Relaxed structures: RuAgSn4

In RuAgSn4, one Sn atom in 16 was replaced by Ge, As or Bi. All runs used one cell of 24 atoms, in which the atoms and the lattice relaxed.

RuAgSn4 (Fmmm), relaxed in r2SCAN:
{"group": "Fmmm", "cell": {"a": 9.459, "b": 9.478, "c": 11.457}, "sites": [["Ag", "8e", 0.25, 0.25, 0], ["Ru", "8f", 0.25, 0.25, 0.25], ["Sn", "16m", 0, 0.1567, 0.3596], ["Sn", "16n", 0.1569, 0, 0.1402]]}

RuAgSn4 (Fmmm), relaxed in PBEsol:
{"group": "Fmmm", "cell": {"a": 9.376, "b": 9.396, "c": 11.39}, "sites": [["Ag", "8e", 0.25, 0.25, 0], ["Ru", "8f", 0.25, 0.25, 0.25], ["Sn", "16m", 0, 0.1572, 0.3607], ["Sn", "16n", 0.1574, 0, 0.139]]}

RuAgSn4 (Fmmm), relaxed in HSE06:
{"group": "Fmmm", "cell": {"a": 9.411, "b": 9.427, "c": 11.456}, "sites": [["Ag", "8e", 0.25, 0.25, 0], ["Ru", "8f", 0.25, 0.25, 0.25], ["Sn", "16m", 0, 0.1569, 0.3589], ["Sn", "16n", 0.1571, 0, 0.1409]]}

Ge substituting for Sn in RuAgSn4 (Fmmm), 1 in 16, relaxed in r2SCAN:
24
Lattice="-3.3357 3.3261 -5.7151 3.3261 -3.3357 -5.7151 -6.6696 -6.6696 -0.0113" pbc="T T T"
Sn -4.383 -5.616 -9.853
Sn -2.306 -1.048 -9.845
Ru -6.663 -6.655 -8.601
Ru -3.379 -3.311 -8.59
Sn -2.301 -5.632 -7.352
Sn -2.281 1.05 -7.35
Sn -4.386 -7.717 -7.338
Sn -5.623 -4.387 -7.318
Sn -1.06 -2.295 -7.347
Sn -4.38 -1.049 -7.281
Ag -0.17 -6.587 -5.706
Ag -3.256 -3.501 -5.706
Ag 3.287 -3.348 -5.726
Ag -0.018 -0.044 -5.726
Sn -4.394 -1.063 -4.154
Sn -4.311 -7.642 -4.131
Sn -5.611 -4.379 -4.138
Sn -1.043 -2.301 -4.13
Sn -2.286 1.045 -4.136
Ge -2.296 -5.627 -3.872
Ru -6.65 -6.658 -2.886
Ru -3.307 -3.375 -2.875
Sn -4.382 -5.618 -1.603
Sn -2.29 -1.055 -1.632

Ge substituting for Sn in RuAgSn4 (Fmmm), 1 in 16, relaxed in PBEsol:
24
Lattice="-3.3086 3.2972 -5.6793 3.2972 -3.3086 -5.6793 -6.6085 -6.6085 -0.0134" pbc="T T T"
Sn -4.347 -5.566 -9.798
Sn -2.284 -1.044 -9.798
Ru -6.61 -6.602 -8.55
Ru -3.35 -3.289 -8.538
Sn -4.353 -7.656 -7.286
Sn -5.574 -4.349 -7.268
Sn -1.056 -2.273 -7.286
Sn -2.264 1.039 -7.289
Sn -2.278 -5.581 -7.246
Sn -4.352 -1.049 -7.235
Ag -0.118 -6.555 -5.673
Ag -3.252 -3.421 -5.673
Ag 3.274 -3.309 -5.69
Ag -0.006 -0.029 -5.69
Sn -4.272 -7.575 -4.123
Sn -5.561 -4.341 -4.119
Sn -1.038 -2.279 -4.119
Sn -4.366 -1.063 -4.121
Sn -2.27 1.033 -4.128
Ge -2.263 -5.566 -3.915
Ru -6.597 -6.605 -2.871
Ru -3.284 -3.345 -2.858
Sn -4.343 -5.568 -1.588
Sn -2.268 -1.05 -1.606

Ge substituting for Sn in RuAgSn4 (Fmmm), 1 in 16, relaxed in HSE06:
24
Lattice="-3.3194 3.3073 -5.7174 3.3073 -3.3194 -5.7174 -6.6324 -6.6324 -0.0142" pbc="T T T"
Sn -4.364 -5.586 -9.851
Sn -2.296 -1.046 -9.842
Ru -6.631 -6.623 -8.608
Ru -3.365 -3.297 -8.596
Sn -4.366 -7.679 -7.355
Sn -2.288 -5.601 -7.359
Sn -1.057 -2.283 -7.357
Sn -2.269 1.044 -7.36
Sn -5.594 -4.368 -7.33
Sn -4.358 -1.045 -7.291
Ag -0.145 -6.561 -5.712
Ag -3.248 -3.459 -5.712
Ag 3.273 -3.325 -5.729
Ag -0.012 -0.041 -5.729
Sn -4.292 -7.605 -4.129
Sn -5.58 -4.358 -4.133
Sn -1.04 -2.29 -4.125
Sn -4.372 -1.059 -4.146
Sn -2.273 1.04 -4.132
Ge -2.282 -5.595 -3.87
Ru -6.617 -6.625 -2.891
Ru -3.291 -3.359 -2.879
Sn -4.362 -5.588 -1.612
Sn -2.277 -1.051 -1.64

As substituting for Sn in RuAgSn4 (Fmmm), 1 in 16, relaxed in r2SCAN:
24
Lattice="-3.3212 3.3414 -5.7223 3.3414 -3.3212 -5.7223 -6.6739 -6.6739 0.0238" pbc="T T T"
Sn -2.282 -1.029 -9.852
Sn -4.364 -5.605 -9.835
Ru -6.647 -6.632 -8.563
Ru -3.374 -3.295 -8.596
Sn -4.362 -7.694 -7.304
Sn -2.279 -5.61 -7.33
Sn -5.609 -4.36 -7.294
Sn -1.042 -2.275 -7.347
Sn -4.349 -1.018 -7.288
Sn -2.258 1.074 -7.329
Ag -0.071 -6.619 -5.716
Ag -3.288 -3.402 -5.716
Ag 3.308 -3.336 -5.724
Ag -0.004 -0.023 -5.724
Sn -4.341 -7.672 -4.103
Sn -5.615 -4.374 -4.112
Sn -1.039 -2.293 -4.13
Sn -4.385 -1.054 -4.137
Sn -2.274 1.057 -4.133
As -2.304 -5.635 -3.91
Ru -3.305 -3.384 -2.874
Ru -6.642 -6.657 -2.84
Sn -4.37 -5.619 -1.572
Sn -2.285 -1.052 -1.625

As substituting for Sn in RuAgSn4 (Fmmm), 1 in 16, relaxed in PBEsol:
24
Lattice="-3.2939 3.3106 -5.6864 3.3106 -3.2939 -5.6864 -6.6167 -6.6167 0.0197" pbc="T T T"
Sn -4.332 -5.556 -9.784
Sn -2.263 -1.026 -9.802
Ru -6.596 -6.583 -8.516
Ru -3.349 -3.273 -8.544
Sn -4.334 -7.636 -7.259
Sn -1.04 -2.255 -7.29
Sn -2.24 1.062 -7.276
Sn -2.261 -5.564 -7.241
Sn -5.561 -4.329 -7.245
Sn -4.32 -1.018 -7.234
Ag -0.056 -6.571 -5.68
Ag -3.268 -3.358 -5.68
Ag 3.286 -3.298 -5.69
Ag 0.004 -0.016 -5.69
Sn -4.301 -7.603 -4.093
Sn -5.565 -4.34 -4.097
Sn -1.035 -2.272 -4.116
Sn -4.357 -1.055 -4.108
Sn -2.26 1.043 -4.124
As -2.274 -5.577 -3.917
Ru -3.282 -3.357 -2.858
Ru -6.592 -6.605 -2.83
Sn -4.337 -5.57 -1.559
Sn -2.263 -1.048 -1.604

As substituting for Sn in RuAgSn4 (Fmmm), 1 in 16, relaxed in HSE06:
24
Lattice="-3.304 3.3193 -5.7265 3.3193 -3.304 -5.7265 -6.6346 -6.6346 0.018" pbc="T T T"
Sn -2.272 -1.028 -9.851
Sn -4.345 -5.574 -9.841
Ru -6.614 -6.598 -8.574
Ru -3.359 -3.279 -8.603
Sn -2.27 -5.581 -7.356
Sn -1.041 -2.263 -7.361
Sn -4.343 -7.654 -7.324
Sn -5.578 -4.338 -7.313
Sn -4.331 -1.019 -7.295
Sn -2.247 1.065 -7.336
Ag -0.085 -6.576 -5.718
Ag -3.264 -3.396 -5.718
Ag 3.285 -3.309 -5.727
Ag 0.003 -0.026 -5.727
Sn -4.317 -7.629 -4.102
Sn -5.582 -4.353 -4.114
Sn -1.035 -2.28 -4.124
Sn -4.361 -1.049 -4.144
Sn -2.259 1.053 -4.135
As -2.287 -5.599 -3.912
Ru -3.286 -3.366 -2.877
Ru -6.605 -6.622 -2.847
Sn -4.346 -5.585 -1.586
Sn -2.271 -1.049 -1.635

Bi substituting for Sn in RuAgSn4 (Fmmm), 1 in 16, relaxed in r2SCAN:
24
Lattice="-3.3548 3.383 -5.7391 3.383 -3.3548 -5.7391 -6.7178 -6.7178 0.0331" pbc="T T T"
Sn -4.392 -5.659 -9.841
Sn -2.28 -1.037 -9.85
Ru -3.329 -3.355 -8.596
Ru 0.015 0.014 -8.586
Sn -2.283 -5.652 -7.404
Sn -4.377 -1.008 -7.371
Sn -4.389 -7.758 -7.301
Sn -5.647 -4.389 -7.319
Sn -1.028 -2.29 -7.329
Sn -2.291 1.078 -7.296
Ag -6.704 -6.688 -5.692
Ag -10.057 -3.335 -5.692
Ag -3.409 -3.202 -5.74
Ag -6.57 -0.04 -5.74
Bi -2.322 -5.69 -4.204
Sn -4.479 -7.848 -4.077
Sn -5.673 -4.406 -4.102
Sn -1.051 -2.294 -4.111
Sn -4.381 -1.012 -4.107
Sn -2.29 1.079 -4.11
Ru -3.369 -3.343 -2.857
Ru 0 0.001 -2.847
Sn -4.403 -5.662 -1.58
Sn -2.304 -1.042 -1.59

Bi substituting for Sn in RuAgSn4 (Fmmm), 1 in 16, relaxed in PBEsol:
24
Lattice="-3.3227 3.3541 -5.7069 3.3541 -3.3227 -5.7069 -6.6568 -6.6568 0.0369" pbc="T T T"
Ag -6.614 -6.627 -11.364
Sn -4.35 -5.6 -9.794
Sn -2.254 -1.028 -9.804
Ru -3.295 -3.32 -8.546
Ru 0.022 0.018 -8.539
Sn -2.252 -5.59 -7.342
Sn -5.589 -4.349 -7.267
Sn -1.018 -2.263 -7.278
Sn -4.34 -1.001 -7.309
Sn -4.344 -7.683 -7.245
Sn -2.264 1.074 -7.247
Ag -6.643 -6.63 -5.657
Ag -3.363 -3.198 -5.706
Ag -6.537 -0.025 -5.706
Bi -2.298 -5.637 -4.177
Sn -4.44 -7.778 -4.064
Sn -5.616 -4.366 -4.087
Sn -1.044 -2.27 -4.097
Sn -4.347 -1.008 -4.102
Sn -2.267 1.072 -4.097
Ru -3.336 -3.31 -2.839
Ru 0.003 0.006 -2.832
Sn -4.364 -5.605 -1.56
Sn -2.279 -1.033 -1.571

Bi substituting for Sn in RuAgSn4 (Fmmm), 1 in 16, relaxed in HSE06:
24
Lattice="-3.3345 3.3639 -5.7397 3.3639 -3.3345 -5.7397 -6.6795 -6.6795 0.0346" pbc="T T T"
Ag -6.639 -6.65 -11.431
Sn -4.366 -5.623 -9.833
Sn -2.264 -1.031 -9.842
Ru -3.309 -3.331 -8.597
Ru 0.018 0.018 -8.588
Sn -2.264 -5.614 -7.403
Sn -4.354 -1.005 -7.368
Sn -4.363 -7.712 -7.306
Sn -5.612 -4.364 -7.328
Sn -1.022 -2.274 -7.34
Sn -2.275 1.074 -7.302
Ag -6.664 -6.653 -5.691
Ag -3.38 -3.207 -5.74
Ag -6.556 -0.031 -5.74
Bi -2.306 -5.655 -4.19
Sn -4.453 -7.803 -4.07
Sn -5.638 -4.38 -4.094
Sn -1.046 -2.279 -4.103
Sn -4.36 -1.011 -4.109
Sn -2.274 1.075 -4.108
Ru -3.346 -3.323 -2.857
Ru 0.004 0.004 -2.848
Sn -4.379 -5.627 -1.588
Sn -2.288 -1.037 -1.601
